Relaxed surfaces of SrGa2Se2S2 (Fddd)

Miller indices refer to the conventional cell with roughly a = 12.4 Å, b = 20.7 Å, c = 21.4 Å. A slab's termination, or an adsorbate's site, needn't be the most stable one. Unless it was free, the lattice is the bulk crystal's, which may come from another functional.

A (001) slab (16 Ga, 16 S, 16 Se and 8 Sr atoms), relaxed in r2SCAN+rVV10 with the first 12 atoms held:
56
Lattice="12.1752 0 0 -5.8323 10.6874 0 0 0 26.0845" pbc="T T F"
Se 1.59 2.688 12.173
Se 7.669 2.656 12.173
Se -1.331 8.035 12.167
Se 4.758 7.996 12.167
Sr -1.458 2.672 13.022
Sr 4.63 2.672 12.981
Sr 1.713 8.016 13.022
Sr -4.374 8.016 13.063
Se -2.904 5.355 13.87
Se 3.189 5.353 13.877
Se 0.238 10.678 13.877
Se 6.331 10.676 13.87
Sr 4.63 2.672 8.328
Sr -4.374 8.016 8.307
Se 1.591 2.637 8.474
Se 7.668 2.706 8.474
Se -1.334 7.968 8.492
Se 4.761 8.064 8.492
Ga 8.165 1.127 10.327
Ga 1.095 4.217 10.327
S 1.83 6.335 10.311
Ga 4.076 6.598 10.316
Ga -0.649 9.433 10.316
S 1.597 9.696 10.311
S 10.432 0.993 10.396
Ga 2.021 1.194 10.357
Ga 7.238 4.15 10.357
S -1.172 4.351 10.396
Ga -1.805 6.474 10.385
Ga 5.232 9.557 10.385
S 4.32 0.857 10.472
S 4.939 4.487 10.472
S 8.031 6.257 10.494
S -4.605 9.775 10.494
S 9.264 1.525 15.531
S -0.005 3.819 15.531
S 0.066 7.383 15.591
S 3.36 8.648 15.591
Ga 1.583 0.304 15.711
Ga 6.997 1.275 15.712
S 3.094 1.965 15.695
S 6.166 3.379 15.695
Ga 2.262 4.069 15.712
Ga 7.676 5.04 15.711
Ga -1.399 5.677 15.69
Ga 4.304 6.499 15.681
S 6.47 6.965 15.688
S -3.043 9.066 15.688
Ga -0.877 9.532 15.681
Ga 4.825 10.354 15.69
Se -2.878 5.347 17.568
Se 3.199 5.356 17.557
Se 0.227 10.675 17.557
Se 6.305 10.684 17.568
Sr -1.458 2.672 17.673
Sr 1.713 8.016 17.779

A (112) slab (48 Ga, 48 S, 48 Se and 24 Sr atoms), relaxed in r2SCAN+rVV10:
168
Lattice="12.1752 0 0 -0.5107 30.1668 0 0 0 25.8039" pbc="T T F"
Se 4.244 4.483 7.632
Se 3.971 19.589 7.645
S 1.293 7.295 7.687
Se 10.476 4.351 7.806
Se 10.18 19.423 7.819
S 1.033 22.412 7.769
S 7.223 6.848 8.001
S 6.963 21.962 8.071
Se 0.004 1.235 8.212
Se -0.162 16.293 8.183
Se 6.122 1.265 8.347
Se 5.942 16.347 8.304
S 9.264 13.898 8.407
S 8.485 29.004 8.401
S 3.151 14.003 8.505
S 2.426 29.101 8.476
Ga 2.65 5.996 8.728
Ga 9.044 5.911 8.799
Ga 5.343 14.246 8.812
Ga 11.455 14.199 8.762
Ga 2.383 21.075 8.77
Ga 8.761 20.967 8.86
Ga 0.251 29.398 8.915
Ga 6.334 29.375 8.913
Sr 9.21 1.834 9.134
Sr 3.065 2.004 9.124
Sr 8.949 16.877 9.124
Sr 2.824 17.058 9.119
Ga 5.791 5.417 9.161
Ga 5.524 20.502 9.182
Sr 0.043 9.237 9.305
Sr -0.292 24.353 9.332
Sr 6.039 9.306 9.403
Sr 5.708 24.416 9.434
Se 9.082 10.07 9.643
Se 8.77 25.169 9.637
Se 3.012 10.146 9.669
Se 2.687 25.242 9.65
S 0.112 12.427 9.804
S 6.207 12.427 9.769
S 5.462 27.552 9.842
S 11.566 27.556 9.832
Ga 11.609 4.711 9.934
Ga 8.517 12.435 9.92
Ga 11.339 19.761 9.938
Ga 9.262 27.552 9.911
Ga 2.415 12.482 9.971
Ga 3.148 27.598 9.958
S 1.621 4.527 10.267
S 1.355 19.56 10.256
S 7.443 4.328 10.401
Se 4.353 6.938 10.351
Se 10.481 6.861 10.432
S 7.18 19.375 10.388
Se 4.103 22.001 10.408
Se 10.245 21.911 10.464
S 10.611 3.284 11.49
S 10.353 18.321 11.481
Se 1.571 0.614 11.625
Se 1.344 15.688 11.607
Se 7.449 15.671 11.647
Se 7.695 0.599 11.662
S 4.403 3.015 11.765
S 4.15 18.085 11.751
Ga 6.63 2.755 11.942
Ga 9.603 10.251 12.026
Ga 6.374 17.821 11.979
Ga 2.25 25.338 12.046
Ga 8.34 25.323 12.039
Ga 3.487 10.273 12.051
S 11.889 10.082 12.248
S 5.791 10.107 12.279
Se 2.965 12.614 12.326
Se 9.067 12.593 12.271
S -0.056 25.154 12.28
S 6.037 25.168 12.308
Se 2.677 27.694 12.339
Se 8.779 27.681 12.286
Ga -0.028 2.115 12.645
Ga -0.256 17.189 12.649
Sr 3.012 5.636 12.819
Sr 2.716 20.68 12.819
Sr 9.107 5.639 12.912
Sr 6.018 13.195 12.894
Sr 8.818 20.697 12.91
Sr 5.729 28.253 12.892
Sr -0.055 13.211 12.985
Sr -0.351 28.255 12.985
Ga 3.199 1.609 13.159
Ga 2.917 16.702 13.155
Se -0.017 6.197 13.465
Se 6.057 6.21 13.518
S 2.717 8.737 13.524
S 8.798 8.723 13.496
Se -0.304 21.278 13.478
Se 5.769 21.298 13.533
S 9.045 23.784 13.525
S 2.946 23.81 13.556
Ga 0.411 8.553 13.758
Ga 6.496 8.568 13.765
Ga 8.462 16.07 13.825
Ga 5.233 23.641 13.778
Ga 11.349 23.618 13.753
Ga 8.716 0.969 13.862
S 10.943 0.71 14.039
Se 7.652 3.126 14.141
S 10.686 15.807 14.053
Se 1.601 3.11 14.179
Se 1.316 18.203 14.197
Se 7.387 18.221 14.156
S 4.736 0.44 14.314
S 4.483 15.57 14.323
Se 4.591 11.981 15.34
Se 10.733 11.891 15.396
S 7.656 14.516 15.415
Se 4.355 27.031 15.372
S 7.393 29.564 15.402
S 1.306 14.331 15.548
Se 10.483 26.953 15.453
S 1.039 29.364 15.537
Ga 11.688 6.294 15.846
Ga 0.246 21.41 15.833
Ga 5.574 6.34 15.893
Ga 3.497 14.131 15.866
Ga 6.319 21.457 15.883
Ga 3.227 29.181 15.87
S 3.27 6.335 15.972
S 9.374 6.339 15.962
S 2.549 21.465 16
S 8.629 21.464 16.035
Se -0.351 23.745 16.135
Se -0.026 8.65 16.154
Se 6.066 8.723 16.167
Se 5.754 23.821 16.161
Sr 9.128 9.476 16.37
Sr 8.797 24.586 16.401
Sr 2.953 9.538 16.472
Sr 2.618 24.654 16.499
Ga 9.312 13.39 16.622
Ga 9.045 28.475 16.643
Sr 0.107 1.72 16.68
Sr 6.137 1.891 16.67
Sr -0.163 16.833 16.685
Sr 5.887 17.015 16.68
Ga 2.41 4.493 16.889
Ga 8.502 4.516 16.891
Ga 6.075 12.925 16.944
Ga 0.278 12.816 17.034
Ga 9.493 19.646 16.992
Ga 3.381 19.693 17.042
Ga 5.792 27.98 17.005
Ga 0.011 27.896 17.076
S 0.235 4.791 17.328
S 11.685 19.889 17.299
S 6.351 4.887 17.403
S 5.572 19.994 17.397
Se 9.224 2.459 17.457
Se 8.894 17.544 17.5
Se 3.168 2.49 17.592
Se 2.823 17.598 17.621
S 7.873 11.929 17.733
S 7.613 27.043 17.803
S 1.628 11.479 18.035
Se 4.656 14.468 17.985
Se 4.36 29.541 17.998
S 1.367 26.597 18.117
Se 10.865 14.302 18.158
Se 10.592 29.409 18.172

A (001) slab (16 Ga, 16 S, 16 Se and 8 Sr atoms), relaxed in r2SCAN+rVV10 with the first 12 atoms held:
56
Lattice="12.1752 0 0 -5.8323 10.6874 0 0 0 25.236" pbc="T T F"
Se 1.586 2.652 12.207
Se 7.673 2.691 12.207
Se -1.335 8 12.214
Se 4.762 8.032 12.214
Sr -4.374 8.016 13.022
Sr -1.458 2.672 13.063
Sr 4.63 2.672 13.103
Sr 1.713 8.016 13.063
Se 0.017 0.009 13.918
Se 6.099 0.012 13.911
Se 3.16 5.332 13.911
Se 9.242 5.335 13.918
Sr -1.458 2.672 8.002
Sr 4.63 2.672 8.047
Sr -4.374 8.016 8.082
Sr 1.713 8.016 8.144
Se -1.327 8.016 8.411
Se 4.754 8.016 8.411
Se 1.587 2.682 8.458
Se 7.672 2.661 8.458
S 4.817 0.947 10.298
S 10.909 0.956 10.259
S -1.65 4.388 10.259
S 4.442 4.397 10.298
S 7.474 6.283 10.307
S -4.048 9.748 10.307
Ga 1.023 1.178 10.449
Ga 8.236 4.166 10.449
S 1.386 6.271 10.354
Ga -0.917 6.507 10.418
Ga 5.174 6.524 10.422
Ga -1.747 9.507 10.422
Ga 4.344 9.524 10.418
S 2.04 9.76 10.354
Ga 7.107 1.189 10.472
Ga 2.152 4.155 10.472
S 3.209 1.652 15.539
S 6.05 3.692 15.539
S 0.276 6.972 15.459
S 6.24 7.283 15.481
S -2.813 8.748 15.481
S 3.15 9.059 15.459
S 9.173 1.957 15.557
S 0.086 3.386 15.557
Ga 7.716 0.251 15.783
Ga 0.999 1.3 15.806
Ga 8.26 4.043 15.806
Ga 1.543 5.093 15.783
Ga 4.79 5.577 15.789
Ga -1.928 6.657 15.787
Ga 5.355 9.374 15.787
Ga -1.363 10.454 15.789
Se -2.923 5.37 17.518
Se 3.159 5.382 17.511
Se 0.268 10.649 17.511
Se 6.35 10.661 17.518

A (011) slab (32 Ga, 32 S, 32 Se and 16 Sr atoms), relaxed in r2SCAN+rVV10 with the first 40 atoms held:
112
Lattice="12.4279 0 0 0 14.9302 0 0 0 29.4345" pbc="T T F"
Ga 4.202 4.863 12.022
Ga 2.012 12.328 12.022
Ga 10.921 4.23 12.691
Ga 7.72 11.695 12.691
Sr 4.66 0.307 12.868
Sr 10.874 0.307 12.868
Sr 1.553 7.772 12.868
Sr 7.767 7.772 12.868
Ga 7.72 3.849 13.045
Ga 10.921 11.315 13.045
Ga 2.012 3.216 13.714
Ga 4.202 10.681 13.714
S 12.236 2.911 14.053
Se 3.123 5.335 14.136
Se 9.304 5.32 14.142
S 6.406 10.376 14.053
Se 3.091 12.8 14.136
Se 9.338 12.785 14.142
S 6.276 2.626 14.27
S 12.366 10.091 14.27
S 3.045 1.747 15.164
S 3.169 9.212 15.164
Se 6.231 6.539 15.341
Se 12.412 6.544 15.326
Se 6.23 14.01 15.326
Se 12.411 14.004 15.341
S 9.513 1.535 15.452
S 9.129 9 15.452
Ga 7.309 1.201 15.763
Ga 11.333 8.666 15.763
Ga 1.601 0.542 16.407
Ga 4.613 8.008 16.407
Sr 4.66 4.072 16.572
Sr 10.874 4.13 16.629
Sr 1.553 11.537 16.572
Sr 7.767 11.595 16.629
Ga 10.827 0.194 16.793
Ga 7.814 7.66 16.793
Ga 1.095 7.001 17.438
Ga 5.119 14.466 17.438
Se 6.461 6.498 7.724
Se 12.181 13.963 7.724
Se 0.123 6.389 7.806
Se 6.091 13.855 7.806
S 2.797 1.339 7.932
S 3.417 8.805 7.932
S 10.531 2.773 8.086
S 8.111 10.238 8.086
Ga 4.593 0.445 8.851
Ga 10.902 0.773 8.932
Ga 1.621 7.91 8.851
Ga 7.74 8.238 8.932
Ga 4.75 7.348 9.14
Ga 1.464 14.813 9.14
Sr 1.012 3.716 9.184
Sr 8.1 4.121 9.152
Sr 5.201 11.182 9.184
Sr 10.542 11.586 9.152
Ga 11.383 6.897 9.878
Ga 7.259 14.362 9.878
S 9.173 6.784 10.128
S 9.468 14.249 10.128
Se 6.155 1.56 10.299
S 3.142 6.194 10.307
Se 0.059 9.025 10.299
S 3.072 13.659 10.307
Se 0.192 1.231 10.668
Se 6.022 8.696 10.668
S 12.341 5.476 11.46
S 6.3 12.941 11.46
Se 9.322 2.745 11.63
Se 3.066 2.778 11.584
Se 3.148 10.243 11.584
Se 9.32 10.21 11.63
S 6.413 5.163 11.669
S 12.229 12.628 11.669
S 3.29 6.64 17.729
S 2.923 14.105 17.729
Se 6.196 1.669 17.845
Se 0.018 9.134 17.845
Se 0.019 1.654 17.861
Se 6.195 9.119 17.861
S 9.305 6.492 18.021
S 9.336 13.957 18.021
Se 3.125 2.92 19.033
Se 3.089 10.385 19.033
Se 9.385 2.958 19.15
S 0.144 5.55 19.071
Se 9.257 10.424 19.15
S 6.07 13.016 19.071
S 6.074 5.303 19.288
S 0.14 12.768 19.288
Ga 8.278 5.118 19.573
Ga 10.364 12.583 19.573
Sr 1.675 0.407 20.23
Sr 4.539 7.872 20.23
Sr 7.625 0.538 20.297
Ga 1.728 4.374 20.315
Sr 11.017 8.003 20.297
Ga 4.486 11.839 20.315
Ga 4.856 3.79 20.651
Ga 10.919 3.997 20.656
Ga 1.358 11.256 20.651
Ga 7.722 11.462 20.656
S 0.269 3.034 21.53
S 5.945 10.499 21.53
Se 9.478 5.593 21.649
Se 9.164 13.058 21.649
S 5.839 2.199 21.719
Se 3.322 5.41 21.734
S 0.375 9.664 21.719
Se 2.892 12.875 21.734

A (113) slab (32 Ga, 32 S, 32 Se and 16 Sr atoms), relaxed in r2SCAN+rVV10 with the first 39 atoms held:
112
Lattice="12.1752 0 0 2.6608 19.2428 0 0 0 27.9664" pbc="T T F"
S 7.498 12.739 11.753
S 6.364 2.843 11.936
S 12.452 2.814 11.892
Ga 2.578 2.686 11.995
Ga 8.665 2.699 12.013
S 13.411 12.405 11.972
Sr 3.044 7.337 12.066
Sr 9.131 7.359 12.1
Ga 3.462 12.099 12.16
Ga 9.015 11.343 12.656
Ga 12.164 10.771 13.021
Ga 5.542 10.014 13.517
Sr 5.96 14.777 13.612
Sr 12.048 14.755 13.578
S 12.154 0.029 13.741
Ga 3.765 0.185 13.683
Ga 9.853 0.172 13.664
S 7.768 9.708 13.705
S 6.066 0.058 13.785
S 1.505 9.375 13.924
Se 3.172 2.451 14.332
Se 1.603 5.599 14.295
Se 7.685 5.593 14.291
Se 4.519 12.048 14.348
Se 2.921 15.211 14.293
Se 8.999 15.237 14.276
Se 9.259 2.418 14.354
Se 10.601 12.05 14.355
S 4.582 8.258 14.665
S 11.762 17.637 14.829
S 10.495 7.927 14.888
Ga 3.373 17.51 14.935
Ga 9.46 17.516 14.945
S 5.674 17.664 14.869
Sr 6.215 2.93 15.089
Sr 12.303 2.907 15.055
Ga 12.721 7.635 15.097
Ga 6.099 6.884 15.602
Ga 9.248 6.326 15.987
S 5.757 8.964 7.844
S 11.952 8.975 7.89
Sr 9.176 4.817 8.125
Se 9.065 11.446 8.058
Se 2.958 11.416 8.207
Se 13.239 14.699 8.19
Se 6.136 4.886 8.327
Se 12.217 4.872 8.327
Ga 3.582 9.253 8.386
Ga 9.818 9.355 8.376
Se 7.301 14.498 8.363
S 10.296 17.439 8.8
Ga 6.455 7.202 9.026
Ga 12.72 7.181 9.027
S 2.818 7.274 8.967
S 8.804 7.476 9.038
S 4.059 16.892 9.017
Sr 6.053 11.754 9.136
Sr 12.123 11.956 9.15
Ga 11.653 15.958 9.581
Ga 5.837 15.772 9.68
Ga 2.613 15.284 9.886
Ga 8.467 14.442 10.499
Ga 5.554 4.577 10.686
Ga 11.797 4.61 10.694
S 3.291 4.454 10.833
S 10.653 14.211 10.8
Sr 2.851 19.048 10.808
Sr 8.988 19.017 10.762
S 4.263 13.969 10.9
S 9.468 4.511 10.953
Se 3.206 0.428 11.303
Se 9.317 0.495 11.28
Se 4.5 10.093 11.338
Se 10.583 10.092 11.314
Se 6.07 6.87 11.38
Se 12.177 6.879 11.39
Se 7.317 16.438 11.419
Se 13.355 16.532 11.363
Sr 2.94 10.282 16.509
Sr 9.095 10.274 16.479
S 4.775 5.261 16.609
Ga 2.494 5.592 16.553
Ga 2.433 14.899 16.65
Ga 8.538 14.88 16.623
S 10.811 4.989 16.832
S 6.217 14.852 16.77
S 12.298 14.857 16.768
Se 4.931 1.123 17.252
Se 10.994 1.258 17.259
Se 1.512 7.604 17.344
Ga 5.325 12.884 17.295
Ga 11.44 12.879 17.321
Se 8.985 17.138 17.333
Se 2.892 17.19 17.336
Se 7.669 7.569 17.382
Se 6.049 10.751 17.469
Se 12.144 10.752 17.586
S 1.853 3.651 17.714
S 7.709 3.346 17.772
S 3.167 13.137 17.824
S 9.256 13.098 17.773
Sr 5.939 17.856 17.824
Sr 11.965 17.948 17.89
Ga 9.941 3.318 18.12
Ga 3.462 2.341 18.697
Ga 6.622 1.667 19.037
Ga 12.452 2.072 19.012
Sr 6.256 5.39 19.075
S 2.015 0.79 19.592
S 7.891 0.166 19.88
Se 10.967 3.34 20.273
Se 5.017 3.004 20.398
